Relaxed surfaces of VMgO2 (P4mm)

Miller indices refer to the conventional cell with roughly a = 3.0 Å, c = 42.6 Å. A slab's termination, or an adsorbate's site, needn't be the most stable one. Unless it was free, the lattice is the bulk crystal's, which may come from another functional.

A (001) slab (20 Mg, 40 O and 20 V atoms), relaxed in r2SCAN+U with the first 60 atoms held:
80
Lattice="4.2741 0 0 0 4.2827 0 0 0 55.0202" pbc="T T F"
O 2.137 0 13.623
O 0 2.141 13.623
V 0 0 13.659
V 2.137 2.141 13.659
O 0 0 15.819
V 2.137 0 15.819
V 0 2.141 15.819
O 2.137 2.141 15.819
V 0 0 17.979
O 2.137 0 18.016
O 0 2.141 18.016
V 2.137 2.141 17.979
O 0 0 20.135
Mg 2.137 0 20.116
Mg 0 2.141 20.116
O 2.137 2.141 20.135
Mg 0 0 22.208
O 2.137 0 22.208
O 0 2.141 22.208
Mg 2.137 2.141 22.208
O 0 0 24.281
Mg 2.137 0 24.299
Mg 0 2.141 24.299
O 2.137 2.141 24.281
V 0 0 26.438
O 2.137 0 26.396
O 0 2.141 26.396
V 2.137 2.141 26.438
O 0 0 28.606
V 2.137 0 28.592
V 0 2.141 28.592
O 2.137 2.141 28.606
V 0 0 30.772
O 2.137 0 30.757
O 0 2.141 30.757
V 2.137 2.141 30.772
V 2.137 0 32.925
V 0 2.141 32.925
O 0 0 32.967
O 2.137 2.141 32.967
Mg 0 0 35.064
O 2.137 0 35.082
O 0 2.141 35.082
Mg 2.137 2.141 35.064
O 0 0 37.153
Mg 2.137 0 37.157
Mg 0 2.141 37.157
O 2.137 2.141 37.153
Mg 0 0 39.233
O 2.137 0 39.238
O 0 2.141 39.238
Mg 2.137 2.141 39.233
O 0 0 41.304
Mg 2.137 0 41.331
Mg 0 2.141 41.331
O 2.137 2.141 41.304
V 0 0 43.454
O 2.137 0 43.454
O 0 2.141 43.454
V 2.137 2.141 43.454
V 2.137 0 7.316
V 0 2.141 7.316
O 0 0 7.353
O 2.137 2.141 7.353
Mg 0 0 9.416
O 2.137 0 9.441
O 0 2.141 9.441
Mg 2.137 2.141 9.416
O 0 0 11.502
Mg 2.137 0 11.524
Mg 0 2.141 11.524
O 2.137 2.141 11.502
O 0 0 45.595
Mg 2.137 0 45.59
Mg 0 2.141 45.59
O 2.137 2.141 45.595
V 0 0 47.706
O 2.137 0 47.663
O 0 2.141 47.663
V 2.137 2.141 47.706

A (001) slab (20 Mg, 40 O and 20 V atoms), relaxed in r2SCAN+U with the first 60 atoms held:
80
Lattice="4.2741 0 0 0 4.2827 0 0 0 54.9988" pbc="T T F"
O 0 0 11.596
Mg 2.137 0 11.577
Mg 0 2.141 11.577
O 2.137 2.141 11.596
Mg 0 0 13.669
O 2.137 0 13.669
O 0 2.141 13.669
Mg 2.137 2.141 13.669
O 0 0 15.742
O 2.137 2.141 15.742
Mg 2.137 0 15.76
Mg 0 2.141 15.76
V 0 0 17.899
O 2.137 0 17.857
O 0 2.141 17.857
V 2.137 2.141 17.899
O 0 0 20.067
V 2.137 0 20.053
V 0 2.141 20.053
O 2.137 2.141 20.067
V 0 0 22.233
O 2.137 0 22.218
O 0 2.141 22.218
V 2.137 2.141 22.233
O 0 0 24.428
V 2.137 0 24.386
V 0 2.141 24.386
O 2.137 2.141 24.428
Mg 0 0 26.525
O 2.137 0 26.543
O 0 2.141 26.543
Mg 2.137 2.141 26.525
O 0 0 28.614
Mg 2.137 0 28.618
Mg 0 2.141 28.618
O 2.137 2.141 28.614
Mg 0 0 30.694
O 2.137 0 30.699
O 0 2.141 30.699
Mg 2.137 2.141 30.694
O 0 0 32.765
Mg 2.137 0 32.792
Mg 0 2.141 32.792
O 2.137 2.141 32.765
V 0 0 34.915
O 2.137 0 34.916
O 0 2.141 34.916
V 2.137 2.141 34.915
Mg 2.137 0 37.047
Mg 0 2.141 37.047
O 0 0 37.056
O 2.137 2.141 37.056
O 2.137 0 39.148
O 0 2.141 39.148
V 0 0 39.201
V 2.137 2.141 39.201
V 2.137 0 41.34
V 0 2.141 41.34
O 0 0 41.389
O 2.137 2.141 41.389
O 0 0 7.29
V 2.137 0 7.316
V 0 2.141 7.316
O 2.137 2.141 7.29
V 0 0 9.435
V 2.137 2.141 9.435
O 2.137 0 9.46
O 0 2.141 9.46
Mg 0 0 43.48
O 2.137 0 43.499
O 0 2.141 43.499
Mg 2.137 2.141 43.48
O 0 0 45.562
Mg 2.137 0 45.586
Mg 0 2.141 45.586
O 2.137 2.141 45.562
V 0 0 47.686
O 2.137 0 47.65
O 0 2.141 47.65
V 2.137 2.141 47.686
